Relaxed point defects in Y4C5 (Pbam)

Each is one defect in a periodic cell, named by the atoms that it adds and removes. Nearby atoms may have rearranged, and its site needn't be the most stable one. Unless it was free, the lattice is the bulk crystal's, which may come from another functional.

Cl in place of one C atom (C39ClY32), relaxed in r2SCAN:
72
Lattice="-6.5918 0 7.3465 0 0 -14.6931 0 -11.9634 0" pbc="T T T"
C -0.526 -7.857 -12.875
Y -1.624 -11.426 -12.835
C -0.952 -9.105 -12.845
C -0.011 -11.943 -11.017
Y -2.6 -8.312 -11.005
C -3.284 -5.97 -10.995
Y -0.792 -2.239 -10.87
C -4.043 -10.132 -9.154
C -0.934 -9.09 -9.166
C -4.181 -8.806 -9.156
C -0.525 -7.835 -9.176
Y -1.629 -5.439 -9.216
C -2.364 -3.142 -9.171
Y -1.633 -11.416 -9.136
Y -4.864 -6.535 -9.122
C -2.579 -1.812 -9.13
C -6.3 -4.975 -7.579
Y -3.841 -3.633 -7.381
C -0.027 -11.926 -7.317
Y -5.871 -9.607 -7.339
Y -2.567 -8.316 -7.329
C -3.136 -5.969 -7.347
Y -0.679 -2.311 -7.309
C -6.582 -0.024 -7.301
Y -4.873 -6.486 -5.603
Y -1.606 -11.425 -5.482
C -4.067 -10.058 -5.501
C -0.931 -9.092 -5.479
C -4.208 -8.726 -5.523
C -0.519 -7.836 -5.475
Y -1.641 -5.438 -5.469
C -2.391 -3.119 -5.463
C -2.608 -1.806 -5.474
Y -4.956 -0.358 -5.465
Cl -5.674 -3.03 -5.416
Y -5.88 -9.562 -3.664
Y -2.617 -8.324 -3.674
C -3.305 -5.966 -3.694
Y -0.68 -2.321 -3.666
C -0.003 -0.014 -3.628
Y -3.884 -3.637 -3.544
Y -1.627 -11.452 -1.826
C -4.028 -10.086 -1.825
C -0.953 -9.152 -1.837
C -4.207 -8.77 -1.834
C -0.578 -7.89 -1.831
Y -4.9 -6.47 -1.847
Y -1.708 -5.499 -1.755
C -5.888 -4.085 -1.828
C -2.358 -3.159 -1.786
C -5.668 -2.775 -1.818
C -2.692 -1.858 -1.807
Y -4.988 -0.469 -1.8
Y -5.874 -9.607 0.026
Y -2.63 -8.357 0.009
C -3.271 -6.005 0.024
Y -4.038 -3.627 0.032
Y -0.829 -2.312 -0.043
Y -1.684 -5.47 1.749
C -4.038 -10.095 1.862
C -4.193 -8.776 1.867
Y -4.89 -6.467 1.879
C -5.894 -4.093 1.877
C -2.319 -3.149 1.851
C -5.662 -2.782 1.868
C -2.683 -1.861 1.861
Y -4.976 -0.484 1.857
Y -5.867 -9.62 3.703
Y -3.959 -3.616 3.673
C -5.674 -2.952 5.525
Y -4.982 -0.526 5.539
C -6.018 -4.064 6.202
